Relaxed surfaces of HgCdTeSe (R3m)

Miller indices refer to the conventional cell with roughly a = 4.5 Å, c = 22.3 Å. A slab's termination, or an adsorbate's site, needn't be the most stable one. Unless it was free, the lattice is the bulk crystal's, which may come from another functional.

A (01-18) slab with N added as an adsorbate (8 Cd, 8 Hg, 1 N, 8 Se and 8 Te atoms), relaxed in RPBE with the first 16 atoms held:
33
Lattice="9.2334 0 0 0 13.0549 0 0 0 21.4796" pbc="T T F"
Te 0 1.183 5.829
Te 4.617 1.183 5.829
Se 0 8.089 6.004
Se 4.617 8.089 6.004
Hg 2.308 2.615 6.55
Hg 6.925 2.615 6.55
Cd 2.308 9.263 6.637
Cd 6.925 9.263 6.637
Hg 0 6.516 8.247
Hg 4.617 6.516 8.247
Te 2.308 4.813 8.348
Te 6.925 4.813 8.348
Se 2.308 11.37 8.305
Se 6.925 11.37 8.305
Cd 0 12.917 8.425
Cd 4.617 12.917 8.425
Se 0 1.575 10.542
Se 4.617 1.586 10.512
Te 0 8.299 10.652
Cd 2.304 3.115 10.759
Cd 6.93 3.115 10.759
Te 4.617 8.055 10.753
Hg 2.425 10.059 10.786
Hg 6.808 10.059 10.786
Cd 4.617 5.717 12.497
N 0 7.658 12.482
Hg 0 12.756 12.458
Hg 4.617 12.818 12.453
Cd 0 5.541 12.837
Se 2.396 4.333 13.116
Se 6.837 4.333 13.116
Te 2.328 11.425 13.306
Te 6.906 11.425 13.306

A (11-20) slab with H added as an adsorbate (4 Cd, 1 H, 4 Hg, 4 Se and 4 Te atoms), relaxed in RPBE with the first 8 atoms held:
17
Lattice="7.9913 0 0 -2.6671 7.5384 0 0 0 21.305" pbc="T T F"
Te 5.401 4.506 5.678
Se 2.694 0.855 5.966
Hg -2.308 7.187 6.417
Cd 2.923 3.437 6.561
Te 6.539 0.9 8.248
Hg 6.654 3.768 8.248
Se 1.259 4.686 8.248
Cd 1.119 7.464 8.248
Cd 2.601 3.709 10.432
Se 2.652 0.966 10.557
Te 5.27 4.866 10.606
Hg 7.731 0.456 11.092
Cd 1.533 7.42 12.399
Hg 5.876 3.056 12.516
Se 1.152 4.742 12.588
H 2.232 4.546 13.584
Te 6.108 0.943 14.143

A (11-20) slab with H added as an adsorbate (4 Cd, 1 H, 4 Hg, 4 Se and 4 Te atoms), relaxed in RPBE with the first 8 atoms held:
17
Lattice="7.9913 0 0 -2.6671 7.5384 0 0 0 21.305" pbc="T T F"
Te 5.401 4.506 5.678
Se 2.694 0.855 5.966
Hg -2.308 7.187 6.417
Cd 2.923 3.437 6.561
Te 6.539 0.9 8.248
Hg 6.654 3.768 8.248
Se 1.259 4.686 8.248
Cd 1.119 7.464 8.248
Se 2.523 0.912 10.514
Cd 2.406 3.734 10.584
Te 5.226 4.57 10.603
Hg 5.154 7.455 10.632
Cd 1.518 7.244 12.156
Se 1.638 4.734 12.948
Hg -1.079 4.402 13.057
H 6.556 2.185 13.156
Te 6.703 0.48 13.282

A (01-18) slab with H added as an adsorbate (8 Cd, 1 H, 8 Hg, 8 Se and 8 Te atoms), relaxed in RPBE with the first 16 atoms held:
33
Lattice="9.2334 0 0 0 13.0549 0 0 0 21.4796" pbc="T T F"
Te 2.308 11.22 5.86
Te 6.925 11.22 5.86
Se 2.308 4.593 5.981
Se 6.925 4.593 5.981
Cd 0 5.798 6.587
Cd 4.617 5.798 6.587
Hg 0 12.619 6.59
Hg 4.617 12.619 6.59
Cd 2.308 3.128 8.247
Cd 6.925 3.128 8.247
Te 0 8.078 8.324
Te 4.617 8.078 8.324
Se 0 1.581 8.367
Se 4.617 1.581 8.367
Hg 2.308 9.781 8.425
Hg 6.925 9.781 8.425
Hg 0 5.877 10.237
Se 2.31 11.531 10.551
Se 6.923 11.531 10.551
Cd 0 0.032 10.661
Cd 4.617 0.045 10.652
Te 2.509 4.741 10.773
Te 6.725 4.741 10.773
Hg 4.617 6.925 11.009
Hg 2.293 2.572 12.572
Hg 6.94 2.572 12.572
Cd 2.449 9.869 12.6
Cd 6.784 9.869 12.6
Te 0 1.132 13.332
Te 4.617 1.125 13.321
Se 4.617 8.484 13.268
Se 0 9.572 13.879
H 0 8.091 13.953

A (01-18) slab with H added as an adsorbate (8 Cd, 1 H, 8 Hg, 8 Se and 8 Te atoms), relaxed in RPBE with the first 16 atoms held:
33
Lattice="9.2334 0 0 0 13.0549 0 0 0 21.4796" pbc="T T F"
Te 2.308 11.22 5.86
Te 6.925 11.22 5.86
Se 2.308 4.593 5.981
Se 6.925 4.593 5.981
Cd 0 5.798 6.587
Cd 4.617 5.798 6.587
Hg 0 12.619 6.59
Hg 4.617 12.619 6.59
Cd 2.308 3.128 8.247
Cd 6.925 3.128 8.247
Te 0 8.078 8.324
Te 4.617 8.078 8.324
Se 0 1.581 8.367
Se 4.617 1.581 8.367
Hg 2.308 9.781 8.425
Hg 6.925 9.781 8.425
Hg 0 6.148 10.509
Se 2.317 11.531 10.557
Se 6.916 11.531 10.557
Cd 0 0.045 10.678
Cd 4.617 0.059 10.661
Te 2.435 4.722 10.772
Te 6.798 4.722 10.772
Hg 4.617 6.725 10.93
Cd 2.549 9.672 12.395
Cd 6.685 9.672 12.395
Hg 2.302 2.576 12.605
Hg 6.931 2.576 12.605
Se 0 8.531 12.624
Se 4.617 8.298 13.23
Te 4.617 1.125 13.341
Te 0 1.136 13.35
H 0 7.933 13.981

A (01-18) slab with H added as an adsorbate (8 Cd, 1 H, 8 Hg, 8 Se and 8 Te atoms), relaxed in RPBE with the first 16 atoms held:
33
Lattice="9.2334 0 0 0 13.0549 0 0 0 21.4796" pbc="T T F"
Te 0 1.183 5.829
Te 4.617 1.183 5.829
Se 0 8.089 6.004
Se 4.617 8.089 6.004
Hg 2.308 2.615 6.55
Hg 6.925 2.615 6.55
Cd 2.308 9.263 6.637
Cd 6.925 9.263 6.637
Hg 0 6.516 8.247
Hg 4.617 6.516 8.247
Te 2.308 4.813 8.348
Te 6.925 4.813 8.348
Se 2.308 11.37 8.305
Se 6.925 11.37 8.305
Cd 0 12.917 8.425
Cd 4.617 12.917 8.425
Se 4.629 1.554 10.603
Se 9.217 1.557 10.6
Cd 2.308 2.986 10.586
Cd 6.921 3.112 10.723
Te 0.019 8.134 10.711
Te 4.607 8.133 10.712
Hg 6.93 9.945 10.742
Hg 2.316 10.034 10.797
Cd 4.944 5.96 12.436
Cd 8.882 5.969 12.432
Hg 4.633 12.727 12.518
Hg 9.222 12.731 12.511
Se 2.3 4.881 12.719
Se 6.918 4.405 13.156
Te 6.929 11.34 13.309
Te 2.308 11.402 13.362
H 2.301 3.936 13.866

A (01-18) slab (8 Cd, 8 Hg, 8 Se and 8 Te atoms), relaxed in RPBE with the first 16 atoms held:
32
Lattice="9.2334 0 0 0 13.0549 0 0 0 21.4796" pbc="T T F"
Te 2.308 11.22 5.86
Te 6.925 11.22 5.86
Se 2.308 4.593 5.981
Se 6.925 4.593 5.981
Cd 0 5.798 6.587
Cd 4.617 5.798 6.587
Hg 0 12.619 6.59
Hg 4.617 12.619 6.59
Cd 2.308 3.128 8.247
Cd 6.925 3.128 8.247
Te 0 8.078 8.324
Te 4.617 8.078 8.324
Se 0 1.581 8.367
Se 4.617 1.581 8.367
Hg 2.308 9.781 8.425
Hg 6.925 9.781 8.425
Se 2.309 11.482 10.573
Se 6.924 11.482 10.573
Te 2.304 4.805 10.686
Te 6.929 4.805 10.686
Cd 0 13.04 10.658
Cd 4.617 13.043 10.656
Hg 0 6.601 10.896
Hg 4.617 6.577 10.883
Cd 2.312 9.436 12.299
Cd 6.922 9.436 12.299
Hg 2.309 2.654 12.51
Hg 6.924 2.654 12.51
Se 0 8.279 13.009
Se 4.617 8.264 13.002
Te 0 1.219 13.259
Te 4.617 1.219 13.261

A (10-14) slab (10 Cd, 10 Hg, 10 Se and 10 Te atoms), relaxed in r2SCAN+rVV10 with the first 20 atoms held:
40
Lattice="8.9309 0 0 0 8.9473 0 0 0 30.1822" pbc="T T F"
Se 2.179 0 11.833
Se 2.179 4.474 11.833
Te 6.589 0 11.872
Te 6.589 4.474 11.872
Hg 0.004 0 13.375
Hg 0.004 4.474 13.375
Cd 4.278 0 13.511
Cd 4.278 4.474 13.511
Se 4.42 2.237 14.993
Te 8.83 2.237 15.033
Se 4.42 6.71 14.993
Te 8.83 6.71 15.033
Hg 2.245 2.237 16.535
Hg 2.245 6.71 16.535
Cd 6.519 2.237 16.671
Cd 6.519 6.71 16.671
Te 2.14 0 18.193
Se 6.661 0 18.154
Te 2.14 4.474 18.193
Se 6.661 4.474 18.154
Te 4.304 1.403 8.551
Te 4.303 7.544 8.551
Cd 8.882 0 8.711
Se 8.894 2.461 8.769
Se 8.894 6.486 8.769
Hg 6.54 2.237 10.159
Hg 6.539 6.71 10.159
Cd 2.122 2.226 10.338
Cd 2.121 6.722 10.338
Cd 8.737 0.002 19.791
Hg 4.494 4.476 19.789
Cd 8.742 4.484 19.795
Hg 4.495 8.933 19.778
Cd 2.185 2.23 21.333
Se 8.635 2.24 21.283
Se 0.179 6.728 21.262
Te 4.826 2.225 21.531
Te 4.066 6.718 21.541
Hg 6.68 6.651 21.711
Hg 6.95 4.255 23.632
